Relaxed crystal structures

Mg6Bi2PN (Fm-3m), relaxed in r2SCAN+rVV10:
{"group": "Fm-3m", "cell": {"a": 9.248}, "sites": [["Mg", "24e", 0.2699, 0, 0], ["Bi", "8c", 0.25, 0.25, 0.25], ["P", "4a", 0, 0, 0], ["N", "4b", 0.5, 0.5, 0.5]]}

CsMg4Bi3 (P4/mmm), relaxed in r2SCAN+rVV10:
{"group": "P4/mmm", "cell": {"a": 4.794, "c": 11.523}, "sites": [["Cs", "1a", 0, 0, 0], ["Mg", "4i", 0, 0.5, 0.3382], ["Bi", "1b", 0, 0, 0.5], ["Bi", "2h", 0.5, 0.5, 0.1978]]}

CsMg3HgBi3 (Pmm2), relaxed in r2SCAN+rVV10:
{"group": "Pmm2", "cell": {"a": 4.79, "b": 4.807, "c": 11.432}, "sites": [["Cs", "1a", 0, 0, 0], ["Hg", "1b", 0, 0.5, 0.3312], ["Mg", "1c", 0.5, 0, 0.3428], ["Mg", "1b", 0, 0.5, 0.6661], ["Mg", "1c", 0.5, 0, 0.6669], ["Bi", "1a", 0, 0, 0.5079], ["Bi", "1d", 0.5, 0.5, 0.1898], ["Bi", "1d", 0.5, 0.5, 0.809]]}

CsMg3CdBi3 (Pmm2), relaxed in r2SCAN+rVV10:
{"group": "Pmm2", "cell": {"a": 4.784, "b": 4.802, "c": 11.514}, "sites": [["Cs", "1a", 0, 0, 0], ["Cd", "1b", 0, 0.5, 0.3365], ["Mg", "1c", 0.5, 0, 0.3388], ["Mg", "1b", 0, 0.5, 0.6638], ["Mg", "1c", 0.5, 0, 0.6638], ["Bi", "1a", 0, 0, 0.5042], ["Bi", "1d", 0.5, 0.5, 0.1924], ["Bi", "1d", 0.5, 0.5, 0.8047]]}

CsRbMg2Bi2 (P4mm), relaxed in r2SCAN+rVV10:
{"group": "P4mm", "cell": {"a": 4.974, "c": 8.864}, "sites": [["Mg", "2c", 0.5, 0, 0], ["Bi", "1a", 0, 0, 0.1897], ["Cs", "1a", 0, 0, 0.6395], ["Bi", "1b", 0.5, 0.5, 0.812], ["Rb", "1b", 0.5, 0.5, 0.3445]]}

MgTlBi (P4/nmm), relaxed in r2SCAN+rVV10:
{"group": "P4/nmm", "origin": 2, "cell": {"a": 4.905, "c": 7.579}, "sites": [["Mg", "2a", 0.75, 0.25, 0], ["Bi", "2c", 0.25, 0.25, 0.2255], ["Tl", "2c", 0.25, 0.25, 0.6608]]}

MgTlBi (Pnma), relaxed in r2SCAN+rVV10:
{"group": "Pnma", "cell": {"a": 8.961, "b": 4.889, "c": 8.105}, "sites": [["Tl", "4c", 0.0151, 0.25, 0.6529], ["Mg", "4c", 0.1338, 0.25, 0.0704], ["Bi", "4c", 0.3041, 0.25, 0.3782]]}

MgTlBi (Pnma), relaxed in r2SCANh:
{"group": "Pnma", "cell": {"a": 8.46, "b": 4.959, "c": 8.541}, "sites": [["Tl", "4c", 0.0087, 0.25, 0.6834], ["Mg", "4c", 0.1421, 0.25, 0.0822], ["Bi", "4c", 0.2828, 0.25, 0.4051]]}

NaMg2TlBi2 (P4mm), relaxed in r2SCAN+rVV10:
{"group": "P4mm", "cell": {"a": 4.801, "c": 7.73}, "sites": [["Mg", "2c", 0.5, 0, 0], ["Bi", "1a", 0, 0, 0.2263], ["Na", "1a", 0, 0, 0.643], ["Bi", "1b", 0.5, 0.5, 0.7708], ["Tl", "1b", 0.5, 0.5, 0.3396]]}

MgTlBi (P-62m), relaxed in r2SCAN+rVV10:
{"group": "P-62m", "cell": {"a": 7.674, "c": 5.161}, "sites": [["Tl", "3g", 0.554, 0, 0.5], ["Mg", "3f", 0.2491, 0, 0], ["Bi", "2c", "1/3", "2/3", 0], ["Bi", "1b", 0, 0, 0.5]]}

MgTlBi (Cmcm), relaxed in r2SCAN+rVV10:
{"group": "Cmcm", "cell": {"a": 4.793, "b": 14.691, "c": 4.939}, "sites": [["Mg", "4c", 0, 0.7515, 0.25], ["Bi", "4c", 0, 0.1292, 0.25], ["Tl", "4c", 0, 0.4248, 0.25]]}

MgTlBi (Pnma), relaxed in r2SCAN+rVV10:
{"group": "Pnma", "cell": {"a": 15.166, "b": 4.865, "c": 4.857}, "sites": [["Mg", "4c", 0.7494, 0.25, 0.922], ["Bi", "4c", 0.1356, 0.25, 0.0762], ["Tl", "4c", 0.4317, 0.25, 0.1351]]}
